Relaxed structures from a DFT study of these cases:
- bis(tert-butylimido)bis(dimethylamido)molybdenum adsorbed on bare Mo(110)
- the reaction Mo(NtBu)2(NMe2)2 → Mo(NtBu)(NMe2)2* + NtBu* (Mo(NtBu)2(NMe2)2 = bis(tert-butylimido)bis(dimethylamido)molybdenum) on bare Mo(110)
- the reaction Mo(NtBu)2(NMe2)2 → Mo(NtBu)2(NMe2)* + NMe2* (Mo(NtBu)2(NMe2)2 = bis(tert-butylimido)bis(dimethylamido)molybdenum) on bare Mo(110)
- the reaction Mo(NtBu)2(NMe2)2 → C12H29MoN4* + H* (by C-H scission; Mo(NtBu)2(NMe2)2 = bis(tert-butylimido)bis(dimethylamido)molybdenum) on bare Mo(110)

They can include metastable forms and reference structures, such as a clean host or a free molecule. Learned potentials proposed many of the starting structures, and made any amorphous part.

A slab (C12H30Mo89N4), relaxed in r2SCAN+rVV10 with the first 44 atoms held:
135
Lattice="12.9631 0 0 -6.1003 11.8623 0 0 0 30" pbc="T T F"
Mo 6.482 0 6
Mo 9.15 0.539 6
Mo 11.819 1.078 6
Mo 1.525 1.618 6
Mo 4.194 2.157 6
Mo 6.863 2.696 6
Mo 9.532 3.235 6
Mo -0.762 3.774 6
Mo 1.906 4.314 6
Mo 4.575 4.853 6
Mo 7.244 5.392 6
Mo -3.05 5.931 6
Mo -0.381 6.47 6
Mo 2.288 7.01 6
Mo 4.956 7.549 6
Mo 7.625 8.088 6
Mo -2.669 8.627 6
Mo 0 9.166 6
Mo 2.669 9.706 6
Mo 5.338 10.245 6
Mo -4.956 10.784 6
Mo -2.288 11.323 6
Mo 0 0 8.223
Mo 2.669 0.539 8.223
Mo 5.338 1.078 8.223
Mo 8.007 1.618 8.223
Mo 10.676 2.157 8.223
Mo 0.381 2.696 8.223
Mo 3.05 3.235 8.223
Mo 5.719 3.774 8.223
Mo 8.388 4.314 8.223
Mo -1.906 4.853 8.223
Mo 0.763 5.392 8.223
Mo 3.431 5.931 8.223
Mo 6.1 6.47 8.223
Mo 8.769 7.01 8.223
Mo -1.525 7.549 8.223
Mo 1.144 8.088 8.223
Mo 3.813 8.627 8.223
Mo 6.482 9.166 8.223
Mo -3.813 9.706 8.223
Mo -1.144 10.245 8.223
Mo 1.525 10.784 8.223
Mo 4.194 11.323 8.223
Mo 4.198 2.169 10.448
Mo 1.904 4.301 10.449
Mo 2.312 6.99 10.422
Mo 4.971 7.555 10.438
Mo 0.001 9.167 10.427
Mo -4.971 10.778 10.438
Mo -2.312 11.342 10.422
Mo 9.118 0.51 10.487
Mo 11.804 1.07 10.451
Mo 1.504 1.622 10.453
Mo 6.872 2.69 10.458
Mo 9.532 3.236 10.45
Mo -0.771 3.78 10.458
Mo 4.596 4.848 10.451
Mo 7.259 5.4 10.45
Mo -3.019 5.961 10.487
Mo -0.351 6.482 10.46
Mo 7.637 8.09 10.452
Mo -2.655 8.658 10.458
Mo 2.656 9.674 10.458
Mo 5.326 10.243 10.451
Mo 0.352 11.851 10.459
Mo 2.619 0.582 12.486
Mo 3.481 5.89 12.487
Mo 12.925 0.003 12.573
Mo 5.361 1.126 12.586
Mo 8.023 1.628 12.607
Mo 10.677 2.167 12.589
Mo 0.357 2.694 12.588
Mo 3.05 3.237 12.566
Mo 5.742 3.774 12.586
Mo 8.389 4.303 12.59
Mo -1.921 4.843 12.607
Mo 0.737 5.343 12.585
Mo 6.137 6.464 12.573
Mo 8.772 6.996 12.602
Mo 1.191 8.039 12.647
Mo 3.861 8.649 12.579
Mo 6.482 9.165 12.583
Mo -3.861 9.682 12.579
Mo -1.191 10.294 12.647
Mo 4.192 11.336 12.603
Mo -1.489 7.591 12.936
Mo 1.489 10.741 12.933
Mo 0.001 9.168 14.733
H 5.718 0.536 14.813
H 0.381 5.937 14.816
N 1.588 7.666 14.778
H 3.25 8.966 14.812
H -3.248 9.365 14.815
N -1.589 10.668 14.777
H 3.943 0.841 14.929
H 2.155 5.63 14.934
H 3.652 7.21 14.929
N -1.416 7.668 14.898
N 1.415 10.664 14.898
H -3.654 11.12 14.926
C 4.766 0.167 15.225
H 8.28 1.413 15.2
H -2.171 5.056 15.2
C 1.332 6.305 15.229
H 8.976 6.802 15.204
C 2.934 7.996 15.224
C -2.934 10.338 15.225
H 3.988 11.521 15.21
C 7.881 0.958 16.117
C -1.78 5.513 16.12
C -2.016 7.032 16.092
C -3.544 7.194 16.13
C 3.541 11.134 16.136
C 2.012 11.301 16.093
H 6.838 1.241 16.222
H -0.737 5.234 16.233
H 4.851 0.243 16.32
H 1.247 6.233 16.324
H 3.004 8.084 16.319
H -3.871 8.221 16.265
H 3.864 10.107 16.277
H -3.004 10.253 16.32
H 8.431 1.397 16.953
H -2.334 5.073 16.952
H 9.01 6.603 16.952
H 3.948 11.727 16.957
C -1.398 7.676 17.339
C 1.389 10.659 17.338
H 0.306 10.813 17.348
H -0.314 7.527 17.351
H -1.599 8.752 17.355
H 1.587 9.583 17.355
H -1.806 7.245 18.256
H 1.797 11.089 18.256

A slab (C12H30Mo89N4), relaxed in r2SCAN+rVV10 with the first 44 atoms held:
135
Lattice="12.9631 0 0 -6.1003 11.8623 0 0 0 30" pbc="T T F"
Mo 6.482 0 6
Mo 9.15 0.539 6
Mo 11.819 1.078 6
Mo 1.525 1.618 6
Mo 4.194 2.157 6
Mo 6.863 2.696 6
Mo 9.532 3.235 6
Mo -0.762 3.774 6
Mo 1.906 4.314 6
Mo 4.575 4.853 6
Mo 7.244 5.392 6
Mo -3.05 5.931 6
Mo -0.381 6.47 6
Mo 2.288 7.01 6
Mo 4.956 7.549 6
Mo 7.625 8.088 6
Mo -2.669 8.627 6
Mo 0 9.166 6
Mo 2.669 9.706 6
Mo 5.338 10.245 6
Mo -4.956 10.784 6
Mo -2.288 11.323 6
Mo 0 0 8.223
Mo 2.669 0.539 8.223
Mo 5.338 1.078 8.223
Mo 8.007 1.618 8.223
Mo 10.676 2.157 8.223
Mo 0.381 2.696 8.223
Mo 3.05 3.235 8.223
Mo 5.719 3.774 8.223
Mo 8.388 4.314 8.223
Mo -1.906 4.853 8.223
Mo 0.763 5.392 8.223
Mo 3.431 5.931 8.223
Mo 6.1 6.47 8.223
Mo 8.769 7.01 8.223
Mo -1.525 7.549 8.223
Mo 1.144 8.088 8.223
Mo 3.813 8.627 8.223
Mo 6.482 9.166 8.223
Mo -3.813 9.706 8.223
Mo -1.144 10.245 8.223
Mo 1.525 10.784 8.223
Mo 4.194 11.323 8.223
Mo 9.154 0.545 10.447
Mo 11.819 1.075 10.449
Mo 6.864 2.674 10.435
Mo -0.763 3.773 10.45
Mo 4.963 7.545 10.444
Mo 7.627 8.089 10.429
Mo 2.682 9.699 10.437
Mo 5.345 10.254 10.445
Mo -2.261 11.319 10.427
Mo 0.393 11.836 10.405
Mo 1.545 1.633 10.486
Mo 4.182 2.168 10.504
Mo 9.527 3.235 10.452
Mo 1.909 4.321 10.463
Mo 4.554 4.83 10.498
Mo 7.225 5.374 10.452
Mo -3.041 5.933 10.45
Mo -0.388 6.462 10.451
Mo 2.293 7.006 10.46
Mo -2.662 8.641 10.465
Mo -0.002 9.142 10.466
Mo -4.945 10.797 10.456
Mo 1.53 10.788 12.535
Mo 5.381 1.014 12.588
Mo 8.015 1.64 12.6
Mo 10.648 2.174 12.573
Mo 0.344 2.732 12.551
Mo 8.355 4.318 12.575
Mo -1.917 4.885 12.582
Mo 0.728 5.403 12.561
Mo 3.409 5.945 12.61
Mo 6.139 6.514 12.563
Mo 8.767 7.006 12.563
Mo 1.167 8.087 12.553
Mo 3.835 8.679 12.566
Mo 6.46 9.164 12.579
Mo -3.837 9.73 12.557
Mo 4.173 11.328 12.587
Mo 6.806 11.842 12.627
Mo 2.64 0.522 12.674
Mo 5.716 3.801 12.732
Mo -1.587 7.569 12.685
Mo -1.093 10.203 12.678
Mo 3.035 3.248 12.812
N 2.484 1.602 14.446
N -1.325 8.869 14.436
N 4.609 3.856 14.514
H 4.097 6.609 14.548
H -0.294 0.796 14.577
Mo 4.437 1.903 14.73
H 0.769 8.482 14.746
H -3.398 9.279 14.79
H 7.538 2.382 15.003
H 0.115 3.069 14.99
H 6.417 5.893 14.993
H -5.198 11.334 15.038
H 2.674 5.629 15.159
C 0.454 0.426 15.325
C -0.174 8.606 15.306
C -2.468 9.05 15.335
C 3.689 5.975 15.379
H 7.878 0.684 15.451
C 1.514 1.497 15.582
C 4.632 4.817 15.667
C 7.355 1.605 15.759
C 0.807 2.831 15.815
N 5.939 1.37 15.929
H 1.509 3.66 15.885
C 6.052 5.342 15.87
H -0.331 7.697 15.901
H -2.675 8.139 15.915
H 6.749 4.517 16.038
H 0.009 9.45 15.985
H -2.279 9.879 16.033
H 12.804 0.261 16.216
H 3.637 6.681 16.212
H 2.673 0.054 16.69
H 7.815 1.952 16.697
H 0.2 2.791 16.724
H 6.088 6.02 16.727
C 2.262 1.055 16.844
H 3.163 3.812 16.926
H 0.225 11.432 16.942
C 4.193 4.161 16.98
C 5.726 0.484 17.056
H 3.07 1.739 17.111
H 4.684 0.186 17.153
H 4.847 3.325 17.235
H 1.579 1.009 17.695
H 4.249 4.897 17.786
H 6.032 0.961 18

A slab (C12H30Mo89N4), relaxed in r2SCAN+rVV10 with the first 44 atoms held:
135
Lattice="12.9631 0 0 -6.1003 11.8623 0 0 0 30" pbc="T T F"
Mo 6.482 0 6
Mo 9.15 0.539 6
Mo 11.819 1.078 6
Mo 1.525 1.618 6
Mo 4.194 2.157 6
Mo 6.863 2.696 6
Mo 9.532 3.235 6
Mo -0.762 3.774 6
Mo 1.906 4.314 6
Mo 4.575 4.853 6
Mo 7.244 5.392 6
Mo -3.05 5.931 6
Mo -0.381 6.47 6
Mo 2.288 7.01 6
Mo 4.956 7.549 6
Mo 7.625 8.088 6
Mo -2.669 8.627 6
Mo 0 9.166 6
Mo 2.669 9.706 6
Mo 5.338 10.245 6
Mo -4.956 10.784 6
Mo -2.288 11.323 6
Mo 0 0 8.223
Mo 2.669 0.539 8.223
Mo 5.338 1.078 8.223
Mo 8.007 1.618 8.223
Mo 10.676 2.157 8.223
Mo 0.381 2.696 8.223
Mo 3.05 3.235 8.223
Mo 5.719 3.774 8.223
Mo 8.388 4.314 8.223
Mo -1.906 4.853 8.223
Mo 0.763 5.392 8.223
Mo 3.431 5.931 8.223
Mo 6.1 6.47 8.223
Mo 8.769 7.01 8.223
Mo -1.525 7.549 8.223
Mo 1.144 8.088 8.223
Mo 3.813 8.627 8.223
Mo 6.482 9.166 8.223
Mo -3.813 9.706 8.223
Mo -1.144 10.245 8.223
Mo 1.525 10.784 8.223
Mo 4.194 11.323 8.223
Mo 6.481 -0.001 10.449
Mo 1.52 1.616 10.45
Mo 4.183 2.155 10.443
Mo 6.864 2.691 10.449
Mo -0.762 3.773 10.441
Mo 1.9 4.32 10.436
Mo 4.579 4.828 10.444
Mo 7.269 5.378 10.438
Mo -3.038 5.943 10.441
Mo 4.965 7.518 10.426
Mo 7.63 8.09 10.443
Mo -2.665 8.634 10.447
Mo 5.324 10.202 10.449
Mo -4.971 10.787 10.443
Mo -2.295 11.325 10.446
Mo 9.139 0.52 10.498
Mo 11.797 1.062 10.466
Mo 9.54 3.24 10.45
Mo -0.362 6.492 10.452
Mo 2.316 7.012 10.452
Mo 0.027 9.19 10.493
Mo 2.671 9.717 10.534
Mo 5.704 3.757 12.548
Mo 6.14 6.46 12.527
Mo 12.931 0.011 12.576
Mo 2.637 0.56 12.567
Mo 5.297 1.103 12.551
Mo 7.962 1.645 12.556
Mo 10.711 2.231 12.621
Mo 0.386 2.713 12.578
Mo 3.038 3.249 12.591
Mo 8.403 4.334 12.554
Mo -1.915 4.878 12.575
Mo 0.76 5.424 12.571
Mo 3.394 5.874 12.628
Mo 8.773 7.032 12.579
Mo -1.567 7.525 12.6
Mo 6.49 9.204 12.576
Mo -3.848 9.714 12.57
Mo -1.193 10.302 12.57
Mo 1.09 8.134 12.702
Mo 3.892 8.518 12.749
Mo 4.164 11.33 12.747
Mo 1.513 10.82 12.8
H 9.81 2.621 14.475
N 3.852 6.858 14.466
N 1.046 9.239 14.489
N 3.07 11.651 14.521
H 6.018 6.933 14.56
H -1.691 10.238 14.68
H 7.426 1.941 14.82
H -1.555 7.935 14.802
Mo 2.99 9.696 14.803
H 6.108 10.091 14.944
H 11.18 1.488 14.999
C 5.125 6.563 15.119
H 1.833 6.776 15.102
C 10.211 1.929 15.262
H 5.23 5.494 15.336
H -0.421 11.344 15.316
C 2.828 6.544 15.479
H -0.192 7.036 15.539
C -0.933 10.398 15.482
C 9.184 0.849 15.593
C -0.798 7.937 15.61
C 0.032 9.223 15.597
C 7.804 1.479 15.748
H 2.85 5.475 15.732
C 5.893 9.76 15.968
H 7.069 0.737 16.062
H 10.371 2.604 16.106
H 5.215 7.123 16.057
N 4.487 9.458 16.136
H 6.53 8.892 16.199
H 3.017 7.104 16.407
H -1.555 10.481 16.378
H 7.834 2.279 16.493
H -1.392 7.889 16.528
H 6.212 10.576 16.637
C 0.747 9.311 16.945
C 9.595 0.303 16.964
H 1.372 10.205 16.997
H 4.519 11.803 16.951
H 1.362 8.424 17.108
H 2.843 11.363 17.305
C 4.255 9.113 17.525
H 9.525 1.115 17.692
H 3.206 8.913 17.735
H 4.828 8.219 17.815
H 0.026 9.367 17.763
H 4.577 9.925 18.195

A slab (C12H30Mo89N4), relaxed in r2SCAN+rVV10 with the first 44 atoms held:
135
Lattice="12.9631 0 0 -6.1003 11.8623 0 0 0 30" pbc="T T F"
Mo 6.482 0 6
Mo 9.15 0.539 6
Mo 11.819 1.078 6
Mo 1.525 1.618 6
Mo 4.194 2.157 6
Mo 6.863 2.696 6
Mo 9.532 3.235 6
Mo -0.762 3.774 6
Mo 1.906 4.314 6
Mo 4.575 4.853 6
Mo 7.244 5.392 6
Mo -3.05 5.931 6
Mo -0.381 6.47 6
Mo 2.288 7.01 6
Mo 4.956 7.549 6
Mo 7.625 8.088 6
Mo -2.669 8.627 6
Mo 0 9.166 6
Mo 2.669 9.706 6
Mo 5.338 10.245 6
Mo -4.956 10.784 6
Mo -2.288 11.323 6
Mo 0 0 8.223
Mo 2.669 0.539 8.223
Mo 5.338 1.078 8.223
Mo 8.007 1.618 8.223
Mo 10.676 2.157 8.223
Mo 0.381 2.696 8.223
Mo 3.05 3.235 8.223
Mo 5.719 3.774 8.223
Mo 8.388 4.314 8.223
Mo -1.906 4.853 8.223
Mo 0.763 5.392 8.223
Mo 3.431 5.931 8.223
Mo 6.1 6.47 8.223
Mo 8.769 7.01 8.223
Mo -1.525 7.549 8.223
Mo 1.144 8.088 8.223
Mo 3.813 8.627 8.223
Mo 6.482 9.166 8.223
Mo -3.813 9.706 8.223
Mo -1.144 10.245 8.223
Mo 1.525 10.784 8.223
Mo 4.194 11.323 8.223
Mo 6.478 0.003 10.437
Mo 11.841 1.066 10.443
Mo 4.205 2.166 10.447
Mo 9.552 3.216 10.437
Mo 7.273 5.404 10.426
Mo -0.396 6.471 10.446
Mo 2.275 6.997 10.444
Mo 4.935 7.549 10.442
Mo -0.012 9.158 10.45
Mo 2.652 9.704 10.443
Mo 5.334 10.251 10.445
Mo -2.289 11.326 10.444
Mo 9.146 0.533 10.452
Mo 1.532 1.627 10.45
Mo 6.891 2.724 10.485
Mo -0.758 3.774 10.454
Mo 1.919 4.326 10.453
Mo 4.606 4.871 10.486
Mo 9.897 5.898 10.475
Mo 7.591 8.078 10.451
Mo -2.697 8.606 10.477
Mo -4.952 10.784 10.456
Mo 10.705 2.12 12.548
Mo 3.76 8.649 12.5
Mo 4.176 11.307 12.543
Mo 0.019 0.002 12.574
Mo 2.675 0.556 12.588
Mo 5.33 1.081 12.584
Mo 7.971 1.559 12.571
Mo 0.408 2.691 12.573
Mo 3.061 3.234 12.58
Mo 5.744 3.822 12.623
Mo -1.868 4.871 12.563
Mo 0.773 5.389 12.588
Mo 3.367 5.916 12.645
Mo -1.523 7.571 12.622
Mo 1.103 8.092 12.568
Mo 6.487 9.208 12.554
Mo -3.796 9.743 12.594
Mo -1.137 10.285 12.571
Mo 1.506 10.789 12.589
Mo 6.084 6.45 12.728
Mo 8.723 7.035 12.813
Mo 8.473 4.238 12.877
H 10.99 2.065 14.614
H 3.566 6.944 14.591
N 8.842 4.056 14.815
N 5.69 6.913 14.832
N 8.682 7.079 14.795
H -1.732 8.303 14.825
H 6.719 8.756 14.775
H 4.918 8.902 14.839
H 9.293 1.4 14.879
Mo 7.467 5.507 14.901
H -3.556 9.765 14.917
H -1.482 4.395 15.167
H 4.292 5.368 15.17
C 4.369 6.454 15.226
C 5.792 8.314 15.186
C 10.117 1.98 15.308
H 6.326 2.572 15.293
H -1.772 6.607 15.402
C -2.049 7.629 15.647
C 9.672 3.352 15.802
H 4.743 3.106 15.877
C -3.56 7.789 15.865
C -3.85 9.293 15.871
H 10.542 1.383 16.121
C 5.824 3.122 16.096
C -2.022 4.158 16.096
H -4.894 9.527 16.067
N 6.327 4.471 16.192
H 4.09 6.777 16.238
H 5.849 8.47 16.277
H -1.475 7.953 16.52
H -2.251 5.084 16.617
H -3.239 9.784 16.634
H -1.343 3.571 16.72
H 8.104 2.437 17.003
H 5.967 2.571 17.038
C 8.931 3.133 17.129
C 8.979 7.231 17.228
H 9.097 6.146 17.269
C 5.905 5.092 17.425
H 6.137 6.16 17.429
H 7.929 7.47 17.417
H 8.536 4.068 17.522
H 4.824 4.977 17.596
H 9.625 2.714 17.861
H -3.392 7.668 18.035
H 6.416 4.637 18.289

A slab (C12H30Mo89N4), relaxed in r2SCAN+rVV10 with the first 44 atoms held:
135
Lattice="12.9631 0 0 -6.1003 11.8623 0 0 0 30" pbc="T T F"
Mo 6.482 0 6
Mo 9.15 0.539 6
Mo 11.819 1.078 6
Mo 1.525 1.618 6
Mo 4.194 2.157 6
Mo 6.863 2.696 6
Mo 9.532 3.235 6
Mo -0.762 3.774 6
Mo 1.906 4.314 6
Mo 4.575 4.853 6
Mo 7.244 5.392 6
Mo -3.05 5.931 6
Mo -0.381 6.47 6
Mo 2.288 7.01 6
Mo 4.956 7.549 6
Mo 7.625 8.088 6
Mo -2.669 8.627 6
Mo 0 9.166 6
Mo 2.669 9.706 6
Mo 5.338 10.245 6
Mo -4.956 10.784 6
Mo -2.288 11.323 6
Mo 0 0 8.223
Mo 2.669 0.539 8.223
Mo 5.338 1.078 8.223
Mo 8.007 1.618 8.223
Mo 10.676 2.157 8.223
Mo 0.381 2.696 8.223
Mo 3.05 3.235 8.223
Mo 5.719 3.774 8.223
Mo 8.388 4.314 8.223
Mo -1.906 4.853 8.223
Mo 0.763 5.392 8.223
Mo 3.431 5.931 8.223
Mo 6.1 6.47 8.223
Mo 8.769 7.01 8.223
Mo -1.525 7.549 8.223
Mo 1.144 8.088 8.223
Mo 3.813 8.627 8.223
Mo 6.482 9.166 8.223
Mo -3.813 9.706 8.223
Mo -1.144 10.245 8.223
Mo 1.525 10.784 8.223
Mo 4.194 11.323 8.223
Mo 9.151 0.536 10.44
Mo 11.821 1.079 10.45
Mo 6.866 2.694 10.441
Mo 9.529 3.236 10.444
Mo 4.574 4.851 10.449
Mo 7.243 5.396 10.45
Mo 4.959 7.554 10.446
Mo 7.628 8.084 10.442
Mo 5.331 10.236 10.448
Mo -4.956 10.783 10.443
Mo -2.288 11.33 10.44
Mo 1.525 1.622 10.459
Mo 4.202 2.157 10.455
Mo -0.768 3.774 10.45
Mo 1.904 4.315 10.455
Mo -3.035 5.942 10.456
Mo -0.354 6.495 10.465
Mo 2.295 7.02 10.454
Mo -2.657 8.638 10.456
Mo -0.023 9.152 10.465
Mo 2.638 9.681 10.49
Mo 0.373 11.842 10.469
Mo 3.447 5.894 12.549
Mo -3.849 9.728 12.539
Mo 12.953 0.001 12.585
Mo 2.653 0.571 12.56
Mo 5.351 1.117 12.557
Mo 8.027 1.628 12.578
Mo 10.678 2.143 12.594
Mo 0.382 2.686 12.591
Mo 3.048 3.235 12.595
Mo 5.729 3.77 12.594
Mo 8.381 4.286 12.582
Mo -1.905 4.81 12.558
Mo 0.792 5.383 12.551
Mo 6.117 6.447 12.563
Mo 8.743 6.991 12.592
Mo 3.866 8.622 12.634
Mo 6.494 9.179 12.569
Mo 1.542 10.8 12.561
Mo 4.204 11.344 12.57
Mo -1.523 7.561 12.708
Mo -1.219 10.264 12.74
Mo 1.14 8.077 12.842
H 3.876 7.464 14.534
H 9.069 6.548 14.763
N -1.859 7.159 14.829
H 3.884 9.296 14.788
N 1.3 8.407 14.871
N -1.088 10.772 14.919
H -1.941 5.048 15.05
H -3.624 8.324 15.015
H 0.93 11.429 15.107
H 3.456 0.308 15.228
H 5.815 0.852 15.214
H -0.307 5.76 15.199
Mo -0.565 8.777 15.214
H -3.17 10.478 15.233
C -3.245 7.329 15.252
C 3.732 8.3 15.254
C -1.362 5.915 15.43
C -2.368 11.15 15.54
C -0.067 11.667 15.488
H 2.252 6.069 15.777
C 2.357 8.225 15.902
H 4.537 8.182 15.982
H -3.37 7.15 16.324
H -1.495 5.934 16.521
C 2.184 6.847 16.543
H 2.51 10.307 16.486
H -2.283 11.128 16.633
H -0.053 11.597 16.583
H 1.211 6.776 17.03
N -0.848 8.761 16.977
C 2.323 9.337 16.954
H 2.963 6.669 17.289
H 1.36 9.366 17.453
H 3.106 9.163 17.696
H -3.316 9.172 17.922
H -2.978 7.468 18.279
C -1.227 8.754 18.371
C -2.729 8.495 18.545
H -1.49 10.913 18.554
H -0.627 6.684 18.663
H 0.166 10.364 18.858
C -0.888 10.119 18.996
C -0.439 7.662 19.11
H 0.632 7.858 19.071
H -3.014 8.648 19.589
H -1.096 10.091 20.068
H -0.747 7.626 20.158

A slab (C12H30Mo89N4), relaxed in r2SCAN+rVV10 with the first 44 atoms held:
135
Lattice="12.9631 0 0 -6.1003 11.8623 0 0 0 30" pbc="T T F"
Mo 6.482 0 6
Mo 9.15 0.539 6
Mo 11.819 1.078 6
Mo 1.525 1.618 6
Mo 4.194 2.157 6
Mo 6.863 2.696 6
Mo 9.532 3.235 6
Mo -0.762 3.774 6
Mo 1.906 4.314 6
Mo 4.575 4.853 6
Mo 7.244 5.392 6
Mo -3.05 5.931 6
Mo -0.381 6.47 6
Mo 2.288 7.01 6
Mo 4.956 7.549 6
Mo 7.625 8.088 6
Mo -2.669 8.627 6
Mo 0 9.166 6
Mo 2.669 9.706 6
Mo 5.338 10.245 6
Mo -4.956 10.784 6
Mo -2.288 11.323 6
Mo 0 0 8.223
Mo 2.669 0.539 8.223
Mo 5.338 1.078 8.223
Mo 8.007 1.618 8.223
Mo 10.676 2.157 8.223
Mo 0.381 2.696 8.223
Mo 3.05 3.235 8.223
Mo 5.719 3.774 8.223
Mo 8.388 4.314 8.223
Mo -1.906 4.853 8.223
Mo 0.763 5.392 8.223
Mo 3.431 5.931 8.223
Mo 6.1 6.47 8.223
Mo 8.769 7.01 8.223
Mo -1.525 7.549 8.223
Mo 1.144 8.088 8.223
Mo 3.813 8.627 8.223
Mo 6.482 9.166 8.223
Mo -3.813 9.706 8.223
Mo -1.144 10.245 8.223
Mo 1.525 10.784 8.223
Mo 4.194 11.323 8.223
Mo 11.82 1.083 10.447
Mo 1.525 1.616 10.448
Mo 9.531 3.238 10.44
Mo 1.91 4.309 10.442
Mo -0.377 6.469 10.442
Mo 4.955 7.552 10.45
Mo -2.671 8.63 10.436
Mo -4.955 10.782 10.438
Mo -2.288 11.323 10.444
Mo 9.154 0.541 10.454
Mo 4.204 2.165 10.453
Mo 6.879 2.706 10.455
Mo -0.763 3.779 10.453
Mo 4.598 4.872 10.47
Mo 7.237 5.373 10.468
Mo 9.896 5.915 10.461
Mo 2.297 7.014 10.461
Mo 7.604 8.062 10.479
Mo 0.001 9.164 10.453
Mo 2.662 9.715 10.45
Mo 5.341 10.239 10.458
Mo 0.379 11.857 10.452
Mo 8.051 1.614 12.548
Mo -1.874 4.854 12.537
Mo 3.397 5.927 12.533
Mo 8.774 7.029 12.545
Mo 0.003 0.006 12.603
Mo 2.653 0.516 12.576
Mo 5.328 1.033 12.581
Mo 10.687 2.16 12.579
Mo 0.38 2.692 12.578
Mo 3.008 3.218 12.575
Mo 0.754 5.405 12.588
Mo -1.503 7.565 12.574
Mo 1.127 8.089 12.578
Mo 3.813 8.654 12.628
Mo 6.512 9.205 12.562
Mo -3.805 9.726 12.583
Mo -1.152 10.225 12.589
Mo 1.519 10.783 12.583
Mo 4.204 11.339 12.565
Mo 5.748 3.749 12.679
Mo 8.357 4.308 12.792
Mo 6.022 6.495 12.834
H 4.764 9.164 14.553
H 5.002 1.231 14.799
N 5.304 3.339 14.793
H 8.65 7.02 14.813
H 3.414 7.921 14.795
H 3.228 2.9 14.891
N 8.773 4.876 14.888
N 5.779 6.521 14.891
H 3.651 4.647 15.022
H 6.709 1.782 15.081
H -2.672 6.341 15.093
Mo 6.69 4.854 15.227
C 5.661 2.008 15.274
C 3.96 3.64 15.298
H 10.622 3.939 15.317
C 9.221 6.21 15.309
C 4.255 8.47 15.265
H 9.203 2.895 15.508
H 6.999 8.767 15.632
C 9.576 3.908 15.656
C 5.255 7.496 15.887
H 3.815 9.119 16.024
H 5.467 1.906 16.35
H 3.906 3.538 16.39
H 9.066 6.358 16.388
C 6.44 8.288 16.445
H 9.542 4.164 16.721
H 3.633 6.269 16.658
N 6.802 4.447 16.957
C 4.515 6.796 17.029
H 7.114 7.622 16.988
H 6.094 9.067 17.128
H 5.174 6.082 17.516
H 7.32 1.89 17.697
H 4.185 7.534 17.763
H 8.776 2.814 18.079
H 5.033 2.85 18.313
C 6.918 3.941 18.305
C 7.739 2.645 18.363
H 4.88 4.534 18.836
H 8.59 5.249 18.766
C 5.518 3.651 18.872
C 7.597 5.023 19.158
H 7.007 5.941 19.153
H 7.727 2.248 19.381
H 5.605 3.332 19.913
H 7.703 4.681 20.191
